Relaxed structures from a DFT study of Ag on Ru's site at the prismatic ⟨a⟩ edge dislocation in Ru (P63/mmc)

They can include metastable forms and reference structures, such as a clean host or a free molecule. Learned potentials proposed many of the starting structures, and made any amorphous part.

The defect in the dipole's cell (AgRu647), relaxed in PBEsol with the first 422 atoms held:
648
Lattice="36.5623 0 0 1.2785 27.9945 0 0 0 8.4954" pbc="T T T"
Ru 33.139 1.44 0.001
Ru 16.396 1.511 0.001
Ru 13.59 1.647 0.001
Ru 35.95 1.571 0.001
Ru 2.203 1.706 0.001
Ru 5.069 1.844 0.001
Ru 10.767 1.772 0.001
Ru 7.897 1.909 0.001
Ru 20.654 3.629 0.001
Ru 28.887 3.576 0.001
Ru 17.89 3.741 0.001
Ru 31.65 3.666 0.001
Ru 34.426 3.784 0.001
Ru 0.657 3.914 0.001
Ru 15.121 3.865 0.001
Ru 12.313 3.998 0.001
Ru 3.474 4.056 0.001
Ru 9.509 4.143 0.001
Ru 6.395 4.243 0.001
Ru 22.066 5.915 0.001
Ru 24.777 5.869 0.001
Ru 27.488 5.876 0.001
Ru 30.207 5.932 0.001
Ru 19.352 6 0.001
Ru 32.933 6.026 0.001
Ru 16.627 6.112 0.001
Ru 35.669 6.143 0.001
Ru 13.882 6.231 0.001
Ru 1.887 6.271 0.001
Ru 4.671 6.44 0
Ru 8.126 6.424 0.002
Ru 11.076 6.373 0.001
Ru 23.445 8.224 0.001
Ru 26.122 8.202 0.002
Ru 28.802 8.229 0.001
Ru 20.774 8.295 0.001
Ru 31.477 8.304 0.001
Ru 18.115 8.397 0.001
Ru 34.137 8.417 0.001
Ru 15.479 8.521 0.001
Ru 36.764 8.554 0.001
Ru 2.775 8.739 0.001
Ru 12.884 8.674 0.001
Ru 5.314 8.927 0
Ru 10.343 8.872 0.001
Ru 7.816 8.973 0
Ru 24.787 10.545 0.002
Ru 27.44 10.544 0.001
Ru 22.142 10.601 0.001
Ru 30.089 10.6 0.002
Ru 19.509 10.702 0.001
Ru 32.725 10.705 0.001
Ru 16.89 10.828 0.001
Ru 35.343 10.842 0.001
Ru 1.378 11.002 0.001
Ru 14.286 10.968 0.001
Ru 11.699 11.111 0
Ru 3.963 11.15 0
Ru 9.12 11.232 0
Ru 6.54 11.268 0
Ru 18.256 13.143 0.001
Ru 33.964 13.14 0.001
Ru 15.657 13.281 0.001
Ru 36.562 13.297 0.001
Ru 2.6 13.446 0.001
Ru 13.059 13.422 0.001
Ru 10.453 13.534 0
Ru 5.211 13.555 0
Ru 7.834 13.588 0
Ru 17.01 15.596 0.001
Ru 35.2 15.591 0.001
Ru 1.245 15.732 0.001
Ru 14.404 15.726 0.001
Ru 3.868 15.844 0.001
Ru 11.784 15.834 0.001
Ru 6.508 15.903 0
Ru 9.151 15.898 0
Ru 15.769 18.034 0.001
Ru 36.43 18.025 0.001
Ru 2.503 18.141 0.001
Ru 13.133 18.141 0.001
Ru 5.159 18.216 0.001
Ru 7.822 18.243 0
Ru 10.483 18.217 0.001
Ru 1.092 20.422 0.001
Ru 14.523 20.439 0.001
Ru 3.776 20.514 0.001
Ru 11.845 20.524 0.001
Ru 6.469 20.566 0.001
Ru 9.158 20.57 0.001
Ru 2.343 22.786 0.001
Ru 13.249 22.813 0.001
Ru 5.077 22.868 0.001
Ru 7.804 22.904 0.001
Ru 10.526 22.884 0.001
Ru 37.432 25.022 0.001
Ru 3.651 25.136 0.001
Ru 14.694 25.067 0.001
Ru 6.417 25.216 0.001
Ru 9.171 25.229 0.001
Ru 11.925 25.176 0.001
Ru 35.924 27.229 0.001
Ru 16.175 27.292 0.001
Ru 2.173 27.36 0.001
Ru 13.38 27.418 0.001
Ru 4.981 27.483 0.001
Ru 10.567 27.534 0.001
Ru 7.786 27.562 0.001
Ru 14.957 0.839 2.125
Ru 34.579 0.771 2.125
Ru 0.827 0.902 2.125
Ru 3.659 1.037 2.125
Ru 12.157 0.965 2.125
Ru 6.496 1.134 2.125
Ru 9.307 1.102 2.125
Ru 19.245 2.928 2.125
Ru 30.288 2.863 2.125
Ru 16.472 3.05 2.125
Ru 33.07 2.978 2.125
Ru 35.86 3.106 2.125
Ru 2.108 3.243 2.125
Ru 13.678 3.187 2.125
Ru 10.872 3.315 2.124
Ru 4.968 3.399 2.125
Ru 7.934 3.515 2.124
Ru 23.413 5.112 2.125
Ru 26.134 5.093 2.125
Ru 28.861 5.13 2.125
Ru 20.689 5.183 2.125
Ru 31.595 5.213 2.125
Ru 17.957 5.288 2.125
Ru 34.339 5.323 2.125
Ru 0.541 5.446 2.125
Ru 15.217 5.404 2.125
Ru 12.43 5.527 2.125
Ru 3.346 5.568 2.125
Ru 6.318 5.638 2.125
Ru 9.603 5.611 2.124
Ru 24.779 7.427 2.125
Ru 27.469 7.432 2.125
Ru 22.092 7.472 2.125
Ru 30.161 7.484 2.125
Ru 19.414 7.556 2.125
Ru 32.845 7.577 2.125
Ru 16.748 7.666 2.125
Ru 35.508 7.695 2.125
Ru 1.57 7.84 2.125
Ru 14.112 7.795 2.125
Ru 4.108 8.04 2.125
Ru 6.596 8.019 2.122
Ru 11.534 7.96 2.124
Ru 9.025 8.075 2.125
Ru 23.453 9.779 2.125
Ru 26.115 9.755 2.125
Ru 28.778 9.782 2.125
Ru 20.803 9.855 2.125
Ru 31.433 9.858 2.125
Ru 18.169 9.961 2.125
Ru 34.069 9.974 2.125
Ru 15.552 10.085 2.125
Ru 36.681 10.11 2.125
Ru 12.957 10.219 2.124
Ru 2.706 10.267 2.124
Ru 5.28 10.43 2.124
Ru 10.38 10.374 2.124
Ru 7.823 10.495 2.124
Ru 19.533 12.269 2.125
Ru 32.691 12.267 2.125
Ru 16.926 12.399 2.125
Ru 35.298 12.409 2.125
Ru 14.328 12.541 2.125
Ru 1.331 12.571 2.125
Ru 3.927 12.704 2.124
Ru 11.735 12.678 2.124
Ru 6.529 12.803 2.124
Ru 9.135 12.777 2.124
Ru 15.679 14.852 2.125
Ru 36.534 14.86 2.125
Ru 2.579 14.997 2.124
Ru 13.073 14.981 2.124
Ru 5.198 15.096 2.124
Ru 7.83 15.126 2.124
Ru 10.457 15.081 2.124
Ru 1.212 17.295 2.125
Ru 14.427 17.294 2.125
Ru 3.847 17.399 2.124
Ru 11.796 17.395 2.124
Ru 6.497 17.454 2.124
Ru 9.149 17.451 2.124
Ru 2.46 19.695 2.125
Ru 13.163 19.7 2.124
Ru 5.136 19.769 2.124
Ru 7.815 19.795 2.124
Ru 10.493 19.772 2.124
Ru 1.005 21.973 2.125
Ru 14.585 21.995 2.125
Ru 3.73 22.066 2.125
Ru 6.45 22.121 2.124
Ru 9.16 22.127 2.124
Ru 11.872 22.081 2.124
Ru 2.289 24.333 2.125
Ru 5.052 24.422 2.124
Ru 10.537 24.442 2.125
Ru 13.284 24.367 2.125
Ru 7.796 24.463 2.124
Ru 14.748 26.611 2.125
Ru 37.363 26.559 2.125
Ru 3.606 26.682 2.125
Ru 11.949 26.733 2.125
Ru 6.4 26.777 2.125
Ru 9.174 26.795 2.124
Ru 33.139 1.44 4.249
Ru 16.396 1.511 4.249
Ru 13.59 1.647 4.249
Ru 35.95 1.571 4.249
Ru 2.203 1.706 4.249
Ru 5.069 1.844 4.248
Ru 10.767 1.772 4.249
Ru 7.897 1.909 4.248
Ru 20.654 3.629 4.249
Ru 28.887 3.576 4.249
Ru 17.89 3.741 4.249
Ru 31.65 3.666 4.249
Ru 34.426 3.784 4.249
Ru 0.657 3.914 4.249
Ru 15.121 3.864 4.249
Ru 12.313 3.998 4.249
Ru 3.474 4.056 4.248
Ru 9.509 4.143 4.249
Ru 6.395 4.243 4.249
Ru 22.066 5.915 4.249
Ru 24.777 5.869 4.249
Ru 27.488 5.876 4.249
Ru 30.207 5.932 4.249
Ru 19.352 6 4.249
Ru 32.933 6.026 4.249
Ru 16.627 6.112 4.249
Ru 35.669 6.143 4.249
Ru 13.882 6.231 4.248
Ru 1.887 6.271 4.248
Ru 4.671 6.439 4.248
Ru 8.126 6.424 4.25
Ru 11.076 6.373 4.249
Ru 23.445 8.224 4.249
Ru 26.122 8.202 4.249
Ru 28.802 8.229 4.249
Ru 20.774 8.295 4.249
Ru 31.477 8.304 4.249
Ru 18.115 8.397 4.249
Ru 34.137 8.417 4.249
Ru 15.479 8.521 4.249
Ru 36.764 8.554 4.249
Ru 2.775 8.739 4.248
Ru 12.884 8.674 4.248
Ru 5.314 8.927 4.248
Ru 10.343 8.872 4.249
Ru 7.816 8.973 4.247
Ru 24.787 10.545 4.249
Ru 27.44 10.544 4.249
Ru 22.142 10.601 4.249
Ru 30.089 10.6 4.249
Ru 19.509 10.702 4.249
Ru 32.725 10.705 4.249
Ru 16.89 10.828 4.249
Ru 35.343 10.842 4.249
Ru 1.378 11.002 4.248
Ru 14.286 10.968 4.249
Ru 11.699 11.111 4.248
Ru 3.963 11.15 4.248
Ru 9.12 11.232 4.248
Ru 6.54 11.268 4.248
Ru 18.256 13.143 4.249
Ru 33.964 13.14 4.249
Ru 15.657 13.281 4.249
Ru 36.562 13.297 4.249
Ru 2.6 13.446 4.248
Ru 13.059 13.422 4.248
Ru 10.453 13.534 4.248
Ru 5.211 13.555 4.248
Ru 7.834 13.588 4.248
Ru 17.01 15.596 4.249
Ru 35.2 15.591 4.249
Ru 1.245 15.732 4.248
Ru 14.404 15.726 4.248
Ru 3.868 15.844 4.248
Ru 11.784 15.834 4.248
Ru 6.508 15.903 4.248
Ru 9.151 15.898 4.248
Ru 15.769 18.034 4.249
Ru 36.43 18.025 4.249
Ru 2.503 18.141 4.248
Ru 13.133 18.141 4.248
Ru 5.159 18.216 4.248
Ru 7.822 18.243 4.248
Ru 10.483 18.217 4.248
Ru 1.092 20.422 4.249
Ru 14.523 20.439 4.248
Ru 3.776 20.514 4.248
Ru 11.845 20.524 4.248
Ru 6.469 20.566 4.248
Ru 9.158 20.57 4.248
Ru 2.343 22.786 4.249
Ru 13.249 22.813 4.248
Ru 5.077 22.868 4.248
Ru 7.804 22.904 4.248
Ru 10.526 22.884 4.248
Ru 37.432 25.022 4.249
Ru 3.651 25.136 4.249
Ru 14.694 25.067 4.249
Ru 6.417 25.216 4.248
Ru 9.171 25.229 4.248
Ru 11.925 25.176 4.248
Ru 35.924 27.229 4.249
Ru 16.175 27.292 4.249
Ru 2.173 27.36 4.249
Ru 13.38 27.418 4.249
Ru 4.981 27.483 4.249
Ru 10.567 27.534 4.248
Ru 7.786 27.562 4.248
Ru 14.957 0.839 6.372
Ru 34.579 0.771 6.373
Ru 0.827 0.902 6.372
Ru 3.659 1.037 6.372
Ru 12.157 0.965 6.373
Ru 6.496 1.134 6.372
Ru 9.307 1.102 6.372
Ru 19.245 2.928 6.373
Ru 30.288 2.863 6.373
Ru 16.472 3.05 6.373
Ru 33.07 2.978 6.373
Ru 35.86 3.106 6.372
Ru 2.108 3.243 6.372
Ru 13.678 3.187 6.373
Ru 10.872 3.315 6.372
Ru 4.968 3.399 6.372
Ru 7.934 3.515 6.372
Ru 23.413 5.112 6.373
Ru 26.134 5.093 6.373
Ru 28.861 5.13 6.373
Ru 20.689 5.183 6.373
Ru 31.595 5.213 6.373
Ru 17.957 5.288 6.373
Ru 34.339 5.323 6.372
Ru 0.541 5.446 6.372
Ru 15.217 5.404 6.373
Ru 12.43 5.527 6.373
Ru 3.346 5.568 6.373
Ru 6.318 5.638 6.373
Ru 9.602 5.611 6.372
Ru 24.779 7.427 6.373
Ru 27.469 7.432 6.373
Ru 22.092 7.472 6.373
Ru 30.161 7.484 6.373
Ru 19.414 7.556 6.373
Ru 32.845 7.577 6.372
Ru 16.748 7.666 6.373
Ru 35.508 7.695 6.373
Ru 1.57 7.84 6.373
Ru 14.112 7.795 6.372
Ru 4.108 8.04 6.372
Ru 6.596 8.019 6.37
Ru 11.534 7.96 6.372
Ru 9.025 8.075 6.372
Ru 23.453 9.779 6.373
Ru 26.115 9.755 6.373
Ru 28.778 9.782 6.373
Ru 20.803 9.855 6.373
Ru 31.433 9.858 6.373
Ru 18.169 9.961 6.373
Ru 34.069 9.974 6.373
Ru 15.552 10.085 6.372
Ru 36.681 10.11 6.372
Ru 12.957 10.219 6.372
Ru 2.706 10.267 6.372
Ru 5.28 10.43 6.371
Ru 10.38 10.374 6.372
Ru 7.823 10.495 6.371
Ru 19.533 12.269 6.373
Ru 32.691 12.267 6.373
Ru 16.926 12.399 6.372
Ru 35.298 12.409 6.372
Ru 14.328 12.541 6.372
Ru 1.331 12.571 6.372
Ru 3.927 12.704 6.372
Ru 11.735 12.678 6.372
Ru 6.529 12.803 6.371
Ru 9.135 12.777 6.371
Ru 15.679 14.852 6.372
Ru 36.534 14.86 6.372
Ru 2.579 14.997 6.372
Ru 13.073 14.981 6.372
Ru 5.198 15.096 6.371
Ru 7.83 15.126 6.372
Ru 10.457 15.081 6.371
Ru 1.212 17.295 6.372
Ru 14.427 17.294 6.372
Ru 3.847 17.399 6.372
Ru 11.796 17.395 6.372
Ru 6.497 17.454 6.372
Ru 9.149 17.451 6.372
Ru 2.46 19.695 6.372
Ru 13.163 19.7 6.372
Ru 5.136 19.769 6.372
Ru 7.815 19.795 6.372
Ru 10.493 19.772 6.372
Ru 1.005 21.973 6.372
Ru 14.585 21.995 6.372
Ru 3.73 22.066 6.372
Ru 6.45 22.121 6.372
Ru 9.16 22.127 6.372
Ru 11.872 22.081 6.372
Ru 2.289 24.333 6.372
Ru 5.052 24.422 6.372
Ru 10.537 24.442 6.372
Ru 13.284 24.367 6.372
Ru 7.796 24.463 6.372
Ru 14.748 26.611 6.372
Ru 37.363 26.559 6.372
Ru 3.606 26.682 6.372
Ru 11.949 26.733 6.372
Ru 6.4 26.777 6.372
Ru 9.174 26.795 6.372
Ru 21.998 1.247 0.001
Ru 24.767 1.186 0.001
Ru 27.538 1.21 0.001
Ru 30.338 1.321 0.002
Ru 19.191 1.386 0.001
Ru 23.402 3.548 0.001
Ru 26.141 3.528 0.001
Ru 23.478 12.913 0.002
Ru 26.106 12.872 0.002
Ru 28.739 12.904 0.002
Ru 20.863 13.014 0.001
Ru 31.356 13.005 0.001
Ru 24.798 15.216 0.002
Ru 27.406 15.2 0
Ru 22.199 15.319 0.001
Ru 30.008 15.303 0.001
Ru 32.602 15.432 0.001
Ru 19.607 15.451 0.001
Ru 26.104 17.493 0.008
Ru 23.549 17.622 0.001
Ru 28.649 17.586 0.002
Ru 31.228 17.737 0.001
Ru 20.972 17.769 0.001
Ru 18.381 17.908 0.001
Ru 33.816 17.889 0.001
Ru 24.895 19.933 0.041
Ru 22.383 20.034 0.003
Ru 27.319 19.973 0.017
Ru 19.813 20.2 0.005
Ru 32.369 20.168 0.001
Ru 17.182 20.328 0
Ru 34.995 20.302 0.001
Ru 24.223 22.327 0.023
Ru 27.822 22.285 0.022
Ru 30.653 22.434 0.003
Ru 21.466 22.47 0.006
Ru 18.698 22.591 0
Ru 33.434 22.556 0.001
Ru 15.973 22.709 0.001
Ru 36.172 22.678 0.002
Ru 29.032 24.625 0.016
Ru 23.033 24.684 0.009
Ru 20.244 24.812 0.001
Ru 31.861 24.763 0.001
Ru 17.457 24.948 0.002
Ru 34.657 24.9 0.002
Ru 27.439 26.835 0.001
Ru 24.649 26.855 0.002
Ru 30.299 26.967 0.003
Ru 33.123 27.104 0.001
Ru 18.975 27.161 0.002
Ru 23.383 0.439 2.125
Ru 26.148 0.416 2.126
Ru 28.966 0.518 2.125
Ru 20.558 0.575 2.125
Ru 31.769 0.643 2.125
Ru 17.764 0.706 2.125
Ru 22.018 2.811 2.125
Ru 24.769 2.759 2.125
Ru 27.52 2.775 2.125
Ru 24.786 12.098 2.125
Ru 27.43 12.096 2.125
Ru 22.152 12.161 2.125
Ru 30.068 12.157 2.125
Ru 26.102 14.412 2.126
Ru 28.726 14.446 2.126
Ru 23.48 14.459 2.125
Ru 20.875 14.572 2.125
Ru 31.335 14.557 2.125
Ru 18.278 14.712 2.125
Ru 33.934 14.705 2.125
Ru 27.394 16.73 2.126
Ru 24.809 16.759 2.125
Ru 22.232 16.883 2.125
Ru 29.969 16.86 2.126
Ru 19.644 17.022 2.125
Ru 32.558 16.997 2.125
Ru 17.044 17.165 2.125
Ru 35.155 17.157 2.125
Ru 26.12 19.017 2.126
Ru 23.583 19.128 2.125
Ru 28.615 19.091 2.126
Ru 21.04 19.318 2.125
Ru 31.157 19.277 2.125
Ru 33.735 19.446 2.125
Ru 18.448 19.471 2.125
Ru 15.818 19.596 2.125
Ru 36.363 19.58 2.125
Ru 29.415 21.535 2.126
Ru 22.774 21.605 2.125
Ru 25.775 21.576 2.123
Ru 32.098 21.738 2.125
Ru 20.026 21.767 2.125
Ru 17.295 21.881 2.125
Ru 34.855 21.853 2.125
Ru 27.627 23.733 2.125
Ru 24.393 23.841 2.124
Ru 21.604 24.004 2.124
Ru 30.494 23.959 2.126
Ru 18.802 24.133 2.125
Ru 33.311 24.089 2.125
Ru 36.083 24.216 2.125
Ru 16.043 24.255 2.125
Ru 26.055 26.018 2.126
Ru 23.169 26.219 2.125
Ru 28.881 26.156 2.125
Ru 31.76 26.299 2.125
Ru 20.34 26.351 2.125
Ru 34.56 26.434 2.125
Ru 17.538 26.487 2.125
Ru 21.998 1.247 4.249
Ru 24.767 1.186 4.25
Ru 27.538 1.21 4.249
Ru 30.338 1.321 4.248
Ru 19.191 1.386 4.249
Ru 23.403 3.548 4.249
Ru 26.141 3.528 4.249
Ru 23.478 12.913 4.249
Ru 26.106 12.872 4.249
Ru 28.739 12.904 4.249
Ru 20.863 13.014 4.25
Ru 31.356 13.005 4.249
Ru 24.798 15.216 4.249
Ru 22.199 15.319 4.25
Ru 30.008 15.303 4.25
Ru 32.602 15.432 4.249
Ru 19.608 15.451 4.249
Ru 26.104 17.493 4.244
Ru 23.549 17.622 4.249
Ru 28.649 17.586 4.249
Ru 31.228 17.737 4.25
Ru 20.972 17.769 4.25
Ru 18.381 17.908 4.25
Ru 33.816 17.889 4.249
Ru 24.894 19.934 4.208
Ru 22.382 20.033 4.248
Ru 27.319 19.973 4.237
Ru 19.813 20.199 4.245
Ru 32.369 20.168 4.249
Ru 17.182 20.328 4.25
Ru 34.996 20.302 4.249
Ru 24.226 22.328 4.228
Ru 27.821 22.284 4.229
Ru 30.653 22.434 4.247
Ru 21.465 22.47 4.243
Ru 18.699 22.591 4.249
Ru 33.434 22.556 4.25
Ru 15.974 22.709 4.248
Ru 36.172 22.677 4.249
Ru 29.03 24.624 4.234
Ru 23.033 24.684 4.242
Ru 20.244 24.812 4.249
Ru 31.861 24.763 4.25
Ru 17.457 24.948 4.248
Ru 34.657 24.9 4.248
Ru 27.439 26.835 4.249
Ru 24.649 26.855 4.248
Ru 30.299 26.967 4.247
Ru 33.123 27.104 4.249
Ru 18.975 27.161 4.248
Ru 27.406 15.2 4.251
Ru 29.826 19.966 4.252
Ru 26.045 24.38 4.264
Ru 21.778 27.027 4.251
Ru 23.38 0.438 6.373
Ru 26.152 0.417 6.373
Ru 28.968 0.52 6.373
Ru 20.559 0.576 6.373
Ru 31.769 0.643 6.373
Ru 17.764 0.705 6.373
Ru 22.018 2.81 6.373
Ru 24.769 2.757 6.373
Ru 27.52 2.775 6.373
Ru 24.786 12.099 6.373
Ru 27.43 12.097 6.373
Ru 22.152 12.161 6.373
Ru 30.068 12.157 6.373
Ru 26.101 14.411 6.373
Ru 28.725 14.446 6.373
Ru 23.481 14.457 6.373
Ru 20.876 14.574 6.373
Ru 31.333 14.559 6.373
Ru 18.278 14.713 6.373
Ru 33.934 14.705 6.373
Ru 27.385 16.738 6.373
Ru 24.811 16.755 6.373
Ru 22.235 16.891 6.373
Ru 29.964 16.865 6.373
Ru 19.644 17.02 6.373
Ru 32.556 16.997 6.373
Ru 17.044 17.166 6.373
Ru 35.155 17.157 6.373
Ru 26.097 18.994 6.374
Ru 23.593 19.143 6.372
Ru 28.598 19.104 6.373
Ru 21.041 19.32 6.373
Ru 31.153 19.277 6.373
Ru 33.733 19.447 6.373
Ru 18.451 19.473 6.373
Ru 15.819 19.596 6.372
Ru 36.363 19.58 6.373
Ru 29.422 21.541 6.373
Ru 22.713 21.586 6.372
Ag 25.987 21.659 6.374
Ru 32.099 21.741 6.373
Ru 20.034 21.771 6.373
Ru 17.292 21.88 6.373
Ru 34.855 21.853 6.373
Ru 24.355 23.847 6.372
Ru 27.719 23.796 6.373
Ru 21.608 24.004 6.372
Ru 30.485 23.963 6.373
Ru 18.799 24.133 6.372
Ru 33.316 24.09 6.373
Ru 36.082 24.217 6.373
Ru 16.044 24.255 6.372
Ru 26.049 26.019 6.374
Ru 23.175 26.202 6.372
Ru 28.896 26.151 6.373
Ru 31.758 26.301 6.373
Ru 20.335 26.352 6.373
Ru 34.561 26.434 6.373
Ru 17.539 26.488 6.372
Ru 29.827 19.966 8.494
Ru 26.045 24.379 8.484
Ru 21.779 27.027 8.494
